Relaxed structures: amorphous Hf40Ti31Y16Si13 oxide

A learned potential made each cell by melting and quenching, and DFT then relaxed it at 0 K.

A cell of the glass, with its volume free (Hf14O67Si4Ti11Y6), relaxed in r2SCAN+rVV10:
102
Lattice="10.7817 0 0 0 10.7817 0 0 0 10.7817" pbc="T T T"
O 0.536 3.434 0.083
O 7.195 9.078 0.091
Hf 8.913 7.962 0.29
O 8.743 3.079 0.397
Hf 1.806 1.742 0.638
O 1.948 10.312 0.567
Si 5.386 1.875 0.687
O 2.94 3.418 0.667
Si 2.537 4.959 0.8
Y 8.747 0.949 0.89
O 9.231 6.026 0.892
O 10.191 9.559 0.954
O 6.503 0.79 1.159
O 5.72 3.364 1.241
O 3.932 1.279 1.254
O 4.242 8.587 1.334
Hf 10.032 4.271 1.446
O 3.83 5.795 1.4
O 6.512 6.065 1.497
O 0.154 1.414 1.822
O 1.305 5.206 1.87
O 1.678 7.987 2.153
O 8.233 8.075 2.289
Y 6.452 9.6 2.34
Ti 3.313 7.361 2.413
Hf 0.716 9.7 2.487
O 8.251 4.371 2.648
Ti 7.948 6.3 2.627
O 8.331 10.734 2.858
Y 5.286 4.717 2.951
O 2.036 0.319 3.148
Ti 3.66 1.274 3.282
O 10.697 3.659 3.254
O 4.715 10.56 3.383
O 2.216 2.787 3.53
Ti 0.512 1.867 3.719
O 5.066 2.6 3.722
O 3.356 5.614 3.769
O 10.495 0.096 3.961
O 9.628 6.156 3.966
Hf 1.5 4.716 4.086
O 6.78 6.148 4.052
O 3.804 7.991 4.061
Si 8.805 0.545 4.311
O 9.346 2.07 4.339
O 0.27 8.687 4.438
O 7.174 0.697 4.85
Y 8.847 4.142 4.794
O 6.315 9.017 4.758
O 3.703 1.105 5.188
Ti 10.076 7.345 5.23
Hf 4.209 9.678 5.227
Ti 5.776 1.877 5.274
O 1.379 6.435 5.37
O 1.105 1.438 5.643
O 6.941 3.226 5.553
O 8.478 8.188 5.566
O 0.102 4.217 5.679
Hf 3.456 6.539 5.688
Hf 6.549 7.191 5.781
Hf 0.623 10.257 5.84
O 2.664 4.263 5.881
O 5.197 5.579 5.945
O 9.109 10.657 5.907
O 2.391 9.519 5.993
Ti 7.289 9.941 6.189
O 4.67 7.994 6.427
O 5.456 10.72 6.463
Hf 2.721 2.311 6.604
O 7.786 5.783 6.705
O 4.912 2.499 6.952
O 10.215 6.649 7.02
Hf 0.984 5.234 7.149
Y 6.145 4.274 7.388
O 6.911 8.575 7.511
O 2.849 6.206 7.706
O 7.337 0.42 7.794
O 0.012 10.243 7.754
Ti 9.164 0.565 7.991
O 9.625 2.268 7.986
O 1.562 3.352 8.033
O 3.158 1.028 8.089
Hf 5.077 0.838 8.31
Ti 8.832 5.894 8.275
O 10.388 4.851 8.702
O 7.861 4.405 8.758
Ti 0.141 2.996 9.101
O 4.958 5.092 9.087
Si 3.663 6.075 9.141
Hf 6.203 8.309 9.345
O 2.154 8.795 9.363
O 7.704 6.866 9.559
O 10.185 8.104 9.582
O 4.876 9.98 9.553
O 9.247 0.086 9.719
O 0.87 1.251 9.73
O 4.376 7.483 9.656
O 5.525 2.056 9.84
Hf 0.434 9.807 9.765
O 2.405 5.656 10.103
Ti 3.406 9.242 10.505
Y 7.026 4.572 10.764

A cell of the glass, with its volume free (Hf14O67Si5Ti10Y6), relaxed in r2SCAN+rVV10:
102
Lattice="10.6456 0 0 0 10.6456 0 0 0 10.6456" pbc="T T T"
O 1.704 0.384 0.008
O 7.263 3.742 0.107
Hf 4.793 8.328 0.134
O 8.625 7.527 0.292
O 6.654 9.437 0.327
O 1.933 2.962 0.642
O 7.291 1.357 0.727
O 4.158 10.29 0.694
O 9.848 2.488 0.817
Y 5.542 4.94 0.878
Y 10.497 6.448 0.924
Ti 5.486 1.157 1.066
O 4.837 2.739 1.377
O 5.906 7.134 1.353
O 3.328 7.989 1.481
O 0.568 8.667 1.537
Hf 8.209 3.149 1.783
Hf 7.522 8.244 1.796
Hf 2.427 9.897 1.902
O 9.631 4.59 2.368
O 8.829 9.842 2.499
Y 2.88 3.167 2.565
O 6.709 4.315 2.699
O 3.986 5.071 2.662
O 1.184 5.946 2.701
Si 10.394 9.452 2.702
O 5.824 0.528 2.821
O 3.242 0.971 2.763
O 0.665 0.139 2.907
O 8.894 7.179 2.876
Hf 3.107 6.921 3.23
O 8.305 1.769 3.254
Si 0.148 4.922 3.455
O 2.735 8.958 3.657
O 6.79 8.961 3.695
Ti 7.431 0.229 3.841
O 0.995 3.583 3.811
O 10.621 8.563 4.121
Ti 4.526 1.121 4.187
O 4.944 6.793 4.173
Y 10.352 1.668 4.267
O 4.453 2.901 4.255
Hf 5.536 4.748 4.355
Si 9.504 7.379 4.365
O 10.035 5.833 4.684
O 7.216 5.908 4.987
O 2.198 6.719 4.991
O 6.23 0.928 5.176
Hf 6.377 7.732 5.224
O 8.749 0.21 5.252
O 3.215 0.59 5.361
O 9.558 3.312 5.463
O 6.917 3.626 5.582
O 8.575 7.985 5.565
Y 2.107 8.993 5.799
Ti 8.447 4.719 6
O 0.781 1.386 6.104
O 4.331 8.894 6.101
O 4.396 5.052 6.244
Hf 2.1 5.415 6.504
O 2.127 3.333 6.651
O 6.722 9.312 6.652
Ti 8.728 9.68 6.714
Ti 2.569 1.532 6.774
Hf 6.766 2.054 6.824
O 10.477 9.404 6.874
O 0.229 5.031 7.011
O 4.746 1.804 7.264
Hf 0.013 3.004 7.282
O 5.705 7.226 7.339
O 2.063 7.408 7.438
Si 5.317 8.834 7.363
O 8.246 5.811 7.484
O 8.531 3.307 7.689
O 2.322 10.488 7.732
O 7.803 0.703 7.928
O 6.043 3.524 8.221
Hf 4.977 5.504 8.153
O 2.841 5.291 8.372
O 0.049 1.362 8.59
O 8.58 9.024 8.626
O 2.996 2.142 8.827
Si 4.676 2.605 8.797
O 4.949 9.419 8.816
Hf 8.888 7.048 8.986
Y 0.402 9.714 9.041
O 0.661 3.561 9.226
Ti 7.858 4.404 9.165
Ti 2.22 7.066 9.214
Hf 3.375 0.149 9.436
O 6.662 5.826 9.434
O 0.2 7.435 9.38
O 5.192 1.327 9.722
O 4.223 6.787 9.655
O 4.32 3.977 9.754
O 2.564 8.802 9.761
Hf 7.886 0.039 9.865
Ti 2.232 4.1 9.883
O 9.297 5.236 9.908
Ti 0.419 1.868 10.363
O 9.695 0.061 10.462
O 1.796 5.734 10.626

A cell of the glass, with its volume free (Hf14O66Si5Ti11Y4), relaxed in r2SCAN+rVV10:
100
Lattice="10.7019 0 0 0 10.7019 0 0 0 10.7019" pbc="T T T"
O 7.031 1.584 0.111
Hf 10.065 8.675 0.108
O 8.209 9.88 0.14
O 2.723 5.52 0.161
O 10.315 5.53 0.163
Ti 4.606 5.516 0.285
O 0.831 3.106 0.439
Hf 6.772 8.319 0.414
O 0.986 7.537 0.561
O 8.104 4.234 0.826
Ti 8.753 5.894 1.132
O 3.267 8.637 1.16
O 0.457 10.183 1.306
O 5.556 4.47 1.394
O 2.796 0.827 1.676
O 5.135 1.847 1.653
Hf 2.011 6.43 1.842
O 6.99 6.78 1.84
Hf 6.963 2.885 1.866
O 2.912 3.33 2.037
Si 1.263 3.354 1.967
O 9.345 8.106 2.035
O 4.11 6.501 2.073
O 6.01 9.247 2.084
Si 3.732 1.986 2.411
O 1.014 4.859 2.519
Ti 1.327 0.171 2.691
O 0.692 2.014 2.841
O 8.689 2.807 2.956
O 9.107 5.645 2.973
Hf 4.055 8.615 3.008
O 7.555 0.562 3.249
Hf 5.709 5.732 3.25
Si 6.639 9.954 3.461
O 6.603 3.934 3.609
Ti 8.689 7.48 3.593
O 2.21 7.416 3.67
O 2.522 9.829 3.776
Hf 9.415 1.293 4.081
O 3.785 1.979 4.05
O 5.104 10.108 4.085
O 0.106 10.488 4.13
O 4.134 4.89 4.313
O 7.433 8.8 4.28
O 4.895 7.386 4.352
Hf 8.494 4.293 4.51
O 7.281 6.227 4.61
O 10.005 7.841 4.742
O 9.961 2.899 5.093
Ti 2.819 6.211 5.099
Hf 1.111 8.843 5.054
Ti 3.512 3.395 5.26
O 2.015 4.526 5.266
O 9.588 5.342 5.843
O 8.83 0.735 6.003
O 6.018 0.816 5.95
O 1.242 6.989 6.051
Ti 6.612 7.397 6.117
Hf 4.503 10.139 6.076
O 7.477 3.284 6.239
O 2.353 2.391 6.528
O 2.613 9.283 6.474
O 3.679 6.613 6.556
Y 0.441 3.872 6.692
O 4.481 3.878 6.783
O 5.61 8.802 6.796
O 0.061 9.281 6.807
Ti 7.242 1.531 6.904
Hf 10.017 6.984 6.894
O 8.167 7.701 6.925
O 6.024 6.034 7.142
Hf 10.036 0.396 7.623
O 4.079 0.616 7.662
O 1.43 0.449 7.828
Si 2.711 1.476 7.811
Ti 3.893 5.312 7.804
Hf 6.564 4.227 7.858
O 10.41 2.321 8.127
O 10.512 5.359 8.22
Ti 1.594 9.102 8.199
O 6.212 2.245 8.321
O 2.256 4.861 8.26
O 8.178 0.547 8.561
O 0.182 7.776 8.789
O 8.038 4.607 8.902
O 2.729 7.604 8.909
O 2.9 2.064 9.317
O 4.97 4.747 9.308
O 10.568 10.085 9.371
Hf 1.157 6.136 9.518
O 2.562 9.962 9.633
Y 4.989 1.215 9.858
Y 9.636 3.638 9.867
O 5.349 9.718 10.108
Si 8.255 0.694 10.231
Ti 3.788 8.675 10.158
Y 1.13 1.02 10.369
O 5.204 7.199 10.395
O 8.453 7.374 10.464
O 9.577 1.496 10.639

A cell of the glass, with its volume free (Hf13O65Si4Ti11Y6), relaxed in r2SCAN+rVV10:
99
Lattice="10.6266 0 0 0 10.6266 0 0 0 10.6266" pbc="T T T"
O 2.463 4.597 0.088
Y 0.539 3.713 0.184
O 6.171 10.584 0.308
O 9.435 5.458 0.538
Hf 10.524 10.455 0.645
Y 7.685 8.804 0.825
Ti 3.125 5.934 0.966
O 1.731 7.215 0.962
Y 3.833 0.44 1.093
O 4.977 5.243 1.096
O 7.08 6.693 1.071
O 0.415 1.73 1.296
Si 5.792 3.873 1.343
O 1.67 9.856 1.409
O 7.654 1.628 1.907
O 4.924 2.673 1.905
O 4.179 8.846 1.954
Ti 8.432 5.811 2.061
O 9.246 10.027 2.101
O 7.145 4.262 2.206
O 0.976 3.867 2.446
O 2.73 1.736 2.559
Hf 2.241 8.328 2.631
Si 1.2 2.258 2.675
O 8.895 7.484 2.712
O 3.264 6.408 2.918
O 6.943 9.383 2.966
O 5.076 0.483 3.064
Ti 6.982 0.723 3.258
O 9.265 4.869 3.481
Ti 5.032 9.217 3.499
Ti 8.87 9.063 3.679
Hf 4.288 2.505 3.818
O 0.593 1.674 4.045
O 4.926 4.466 4.034
O 1.135 7.382 4.018
Ti 7.979 3.623 4.171
Y 0.848 5.161 4.342
O 3.229 9.304 4.254
O 10.62 9.552 4.265
O 6.48 2.186 4.362
O 5.478 7.552 4.374
O 2.589 3.554 4.462
Ti 4.27 6.007 4.489
O 8.301 0.207 4.595
O 3.509 1.399 5.323
O 9.007 2.583 5.316
O 7.247 4.662 5.3
Hf 10.159 0.678 5.409
O 8.234 8.284 5.415
O 5.588 9.982 5.382
O 2.756 5.835 5.604
Ti 0.775 8.329 5.627
Ti 2.191 2.731 6.017
O 10.307 6.737 5.959
Hf 3.647 10.153 6.149
O 0.62 3.836 6.16
Hf 6.194 8.12 6.239
O 5.06 6.22 6.463
Y 7.111 1.419 6.58
Si 8.943 7.327 6.613
O 10.309 9.572 6.609
O 2.14 8.887 6.653
O 1.201 1.271 6.753
O 5.539 3.037 6.93
O 7.511 6.604 6.918
Hf 6.608 4.762 7.239
O 9.242 1.069 7.322
Ti 3.393 5.538 7.354
O 4.707 8.826 7.433
Hf 9.998 3.043 7.521
O 3.006 3.582 7.492
O 8.018 3.387 7.622
O 7.271 9.789 7.657
O 3.706 0.818 7.787
O 9.315 7.827 8.086
O 2.318 6.525 8.227
Hf 9.265 9.789 8.391
Ti 1.96 1.083 8.709
Hf 4.595 2.779 8.722
O 4.929 4.943 8.655
O 6.143 1.318 8.779
O 10.065 4.709 8.782
O 0.665 2.374 9.008
Hf 5.486 9.927 9.024
O 7.428 5.418 9.227
O 0.925 10.294 9.276
Y 2.164 8.24 9.593
O 6.356 8.211 9.677
Si 8.79 4.766 9.779
O 3.675 9.787 9.879
O 8.915 0.554 9.981
O 3.147 1.881 9.971
Hf 5.8 6.359 10.141
O 8.719 3.231 10.331
O 3.918 7.014 10.297
O 9.621 8.873 10.346
O 6.007 3.282 10.422
Hf 7.387 1.671 10.509

A cell of the glass, with its volume free (Hf14O67Si4Ti11Y6), relaxed in r2SCAN+rVV10:
102
Lattice="10.7828 0 0 0 10.7828 0 0 0 10.7828" pbc="T T T"
O 7.965 4.026 0.04
O 10.068 10.452 0.017
Hf 3.571 4.305 0.393
Hf 7.796 6.016 0.524
O 4.074 0.048 0.759
O 2.865 6.184 0.788
O 2.844 2.545 0.895
O 8.699 1.492 1.22
O 5.96 9.002 1.183
Ti 2.5 0.831 1.302
Hf 9.351 3.428 1.432
Y 6.123 0.532 1.621
Y 0.515 6.882 1.699
O 9.489 5.466 1.782
O 0.711 0.65 1.996
O 4.858 4.762 2.036
Ti 9.813 10.333 2.175
O 7.186 6.596 2.303
O 10.235 8.65 2.449
O 8.045 10.054 2.465
O 1.617 5.062 2.658
O 5.196 2.298 2.814
O 7.441 3.918 2.766
Hf 3.486 6.319 2.808
Hf 6.739 8.477 2.904
O 2.984 0.291 3.042
Si 5.847 3.777 2.97
O 10.551 3.128 3.116
O 2.347 7.873 3.066
Si 1.102 3.897 3.643
O 5.784 10.155 3.695
O 2.223 2.68 3.76
O 5.04 7.36 3.767
Y 8.526 5.728 3.916
Hf 1.256 0.76 4.02
O 10.246 10.562 4.037
O 10.453 6.88 4.208
Y 3.79 9.261 4.207
O 8.079 7.914 4.43
O 5.314 4.112 4.527
Ti 3.999 2.629 4.627
O 3.182 5.571 4.636
Ti 9.897 8.724 4.618
O 7.188 1.721 4.738
O 0.755 4.375 5.178
O 2.055 10.09 5.158
O 4.509 1.062 5.35
O 8.856 3.964 5.444
Ti 6.136 0.285 5.506
Hf 4.847 6.027 5.708
O 6.907 5.98 5.67
Y 1.35 6.651 5.703
Si 7.904 2.629 5.845
O 8.542 9.724 5.889
O 0.893 1.29 6.019
O 3.42 7.673 6.045
O 0.282 8.7 5.998
O 3.199 3.216 6.08
O 5.563 9.31 6.109
O 9.148 1.745 6.491
Hf 10.743 3.052 6.507
Hf 7.419 8.032 6.477
O 8.953 6.747 6.89
Ti 1.422 10.285 6.871
O 7.05 3.383 6.998
Ti 8.231 5.126 7.144
O 6.782 0.708 7.182
O 4.375 5.052 7.414
O 5.718 7.278 7.475
Hf 8.652 0 7.596
O 3.142 10.589 7.578
O 1.251 5.973 7.736
Hf 4.091 8.701 7.672
Ti 3.095 3.653 7.87
O 1.243 3.096 8.017
O 9.719 4.187 7.985
O 10.702 10.49 8.111
O 1.806 8.725 8.345
O 7.794 9.046 8.26
O 3.993 2.331 8.543
O 7.178 5.349 8.608
Ti 5.361 5.988 8.927
O 3.823 7.151 9.035
O 8.681 1.474 9.206
Y 6.805 2.995 9.194
O 5.153 9.653 9.151
Ti 0.354 4.301 9.357
Hf 1.861 6.852 9.414
O 2.398 4.613 9.544
Hf 4.157 0.568 9.568
Ti 0.809 9.798 9.743
O 5.087 4.401 9.92
Hf 6.841 8.731 10.115
O 2.049 0.254 10.175
O 0.249 5.866 10.291
O 5.696 1.587 10.38
O 6.056 6.818 10.431
Si 8.795 0.673 10.592
O 7.493 10.527 10.642
O 10.68 3.256 10.735
O 8.501 7.696 10.665
O 1.073 8.318 10.75

A cell of the glass, with its volume free (Hf14O67Si5Ti10Y6), relaxed in r2SCAN+rVV10:
102
Lattice="10.8937 0 0 0 10.8937 0 0 0 10.8937" pbc="T T T"
O 2.748 4.656 0.087
O 0.02 9.925 0.123
O 8.229 6.806 0.208
O 3.106 9.543 0.183
O 8.105 10.848 0.257
O 3.149 1.362 0.673
O 5.923 9.147 0.721
Hf 9.902 0.772 0.916
O 8.716 2.585 0.923
Ti 2.509 6.333 1.071
Ti 6.841 7.424 1.176
O 1.255 7.646 1.187
Y 9.946 7.661 1.34
O 6.001 1.924 1.375
Y 1.805 2.955 1.442
O 4 7.232 1.404
Hf 3.101 10.643 1.856
O 8.041 8.492 2.149
O 1.137 0.293 2.207
O 2.034 5.11 2.423
O 6.409 6.169 2.532
O 10.863 2.871 2.578
Hf 9.163 3.78 2.564
O 9.776 5.716 2.609
O 9.464 0.619 2.822
O 4.44 0.573 3.117
Ti 5.82 1.858 3.091
O 7.25 3.551 3.193
O 10.409 9.082 3.17
O 4.867 3.894 3.251
O 2.213 9.287 3.291
Si 6.221 4.793 3.41
Si 0.773 10.085 3.418
O 6.912 0.387 3.571
O 2.455 2.682 3.576
Hf 8.497 9.956 3.65
O 4.53 8.818 3.923
O 4.028 6.411 3.995
Hf 3.071 4.552 4.108
O 1.265 7.034 4.243
Hf 10.709 5.731 4.476
Ti 5.738 7.426 4.462
Ti 2.863 7.841 4.494
O 6.932 8.801 4.533
O 9.594 3.928 4.649
Y 0.52 2.198 4.664
Hf 5.447 10.421 4.824
O 0.79 10.866 4.821
O 6.436 5.488 4.872
O 1.221 4.407 5.124
O 5.611 1.698 5.284
O 9.013 10.363 5.499
O 3.667 0.073 5.726
O 3.856 3.737 5.953
Ti 3.963 1.836 6.214
O 9.843 6.117 6.187
O 5.223 7.558 6.169
O 2.634 8.451 6.191
O 3.037 5.925 6.314
O 8.283 2.426 6.432
O 1.987 2.07 6.487
Y 5.386 5.342 6.799
O 6.132 10.236 6.761
Y 1.846 10.385 6.83
Hf 8.998 4.22 6.851
Hf 1.966 4.259 7.049
Si 9.409 10.273 7.069
O 10.762 0.237 7.409
Hf 6.969 1.37 7.403
O 10.831 3.539 7.401
O 9.623 8.709 7.428
O 4.84 1.718 7.797
O 7.113 4.45 7.768
Ti 6.097 8.649 7.83
O 6.757 6.951 7.914
Hf 2.859 7.224 7.88
O 8.311 0.081 7.999
O 1.235 5.934 8.031
Hf 10.447 7.071 8.141
O 1.361 8.598 8.424
O 4.015 5.351 8.624
O 4.423 8.461 8.646
Y 0.623 1.831 8.703
O 9.237 5.554 8.675
O 2.397 0.458 8.769
O 2.494 3.25 8.852
O 7.357 2.183 9.197
O 7.038 9.135 9.314
Hf 7.384 5.763 9.441
Hf 3.967 1.256 9.682
Si 3.59 4.193 9.681
O 5.603 0.256 10.061
O 4.733 3.136 10.086
O 2.757 7.18 10.089
O 10.66 7.49 10.093
Ti 1.197 8.711 10.356
O 5.794 6.858 10.489
Ti 4.357 8.069 10.626
Si 6.778 10.147 10.565
O 0.309 1.973 10.822
Ti 7.052 2.663 10.864
O 7.013 4.42 10.873
